Relaxed point defects in Ta10Mg21N30 (P-1)

Each is one defect in a periodic cell, named by the atoms that it adds and removes. Nearby atoms may have rearranged, and its site needn't be the most stable one. Unless it was free, the lattice is the bulk crystal's, which may come from another functional.

One interstitial H atom (HMg42N60Ta20), relaxed in r2SCAN with the lattice free:
123
Lattice="4.5592 -6.8235 -0.0056 6.2301 6.8298 0.0018 9.6498 7.8063 17.5024" pbc="T T T"
Ta 4.327 -2.04 0.313
Ta 5.185 4.706 0.295
N 3.755 -3.932 0.483
N 4.537 2.914 0.51
Mg 3.55 0.989 0.845
Mg 8.919 0.988 0.874
N 2.78 -1.09 1.095
N 8.208 -1.082 1.12
Mg 7.149 -2.958 1.461
Mg 7.968 3.862 1.463
N 6.285 -4.987 1.626
N 7.13 1.856 1.639
Mg 6.312 -0.098 1.982
Mg 7.173 6.724 2.033
N 5.282 -1.986 2.169
N 6.136 4.844 2.171
Mg 5.354 2.734 2.564
Mg 10.751 2.742 2.559
N 9.778 0.783 2.838
N 4.369 0.774 2.855
Ta 3.652 -1.095 3.222
Ta 9.04 -1.083 3.175
N 8.092 -3.148 3.37
N 8.929 3.683 3.374
Ta 8.064 1.832 3.747
Ta 2.683 1.827 3.756
N 7.306 -0.206 3.87
N 8.144 6.613 3.888
Mg 6.315 -2.154 4.213
Mg 7.141 4.675 4.217
N 6.358 2.607 4.524
N 11.755 2.607 4.523
Mg 5.398 0.716 4.803
Mg 10.787 0.718 4.799
N 9.88 -1.262 5.022
N 10.719 5.562 5.03
Mg 4.453 3.607 5.36
Mg 9.847 3.599 5.362
N 8.837 1.69 5.582
N 9.676 8.518 5.59
Mg 8.03 -0.355 5.945
Mg 8.86 6.472 5.961
N 7.078 -2.353 6.254
N 7.915 4.471 6.26
Ta 7.135 2.666 6.57
Ta 12.529 2.669 6.571
N 6.227 0.554 6.774
N 11.62 0.558 6.773
Ta 6.144 5.581 7.12
Ta 11.548 5.583 7.133
N 5.426 3.501 7.27
N 10.82 3.505 7.269
Mg 9.82 1.527 7.582
Mg 10.655 8.356 7.587
N 9.05 -0.518 7.824
N 9.887 6.309 7.828
Mg 8.928 4.434 8.157
Mg 14.324 4.434 8.155
N 8.004 2.429 8.438
N 13.398 2.434 8.436
Mg 7.108 0.489 8.739
Mg 7.943 7.315 8.743
N 7.048 5.373 9.044
N 12.442 5.378 9.041
Mg 6.122 3.373 9.325
Mg 11.518 3.373 9.323
N 10.559 1.498 9.652
N 11.396 8.325 9.656
Mg 9.791 -0.549 9.892
Mg 10.626 6.28 9.898
N 9.626 4.302 10.211
N 15.02 4.306 10.21
Ta 8.898 2.224 10.347
Ta 14.302 2.227 10.36
N 8.826 7.249 10.707
N 14.219 7.253 10.705
Ta 7.917 5.138 10.908
Ta 13.312 5.141 10.91
N 12.531 3.336 11.22
N 13.368 10.16 11.225
Mg 11.586 1.335 11.519
Mg 12.416 8.162 11.535
N 10.771 -0.711 11.889
N 11.609 6.117 11.898
Mg 10.599 4.208 12.118
Mg 15.994 4.201 12.12
N 9.727 2.245 12.449
N 10.566 9.07 12.457
Mg 9.659 7.089 12.681
Mg 15.048 7.091 12.677
N 8.691 5.2 12.957
N 14.088 5.2 12.956
Mg 13.305 3.133 13.262
Mg 14.131 9.961 13.267
N 12.303 1.194 13.592
N 13.14 8.013 13.61
Ta 12.382 5.975 13.732
Ta 17.764 5.98 13.723
N 11.517 4.124 14.105
N 12.354 10.956 14.109
Ta 11.406 8.89 14.305
Ta 16.794 8.902 14.258
N 10.669 7.025 14.641
N 16.077 7.033 14.625
Mg 9.696 5.065 14.92
Mg 15.092 5.074 14.915
N 14.31 2.964 15.309
N 15.164 9.794 15.311
Mg 13.273 1.083 15.447
Mg 14.134 7.905 15.497
N 13.317 5.951 15.84
N 14.161 12.794 15.854
Mg 12.478 3.945 16.016
Mg 13.297 10.765 16.019
N 12.238 8.889 16.359
N 17.666 8.897 16.385
Mg 11.527 6.819 16.605
Mg 16.896 6.819 16.635
N 15.91 4.893 16.97
N 16.691 11.739 16.996
Ta 15.261 3.101 17.185
Ta 16.119 9.847 17.167
H 9.653 7.804 17.493
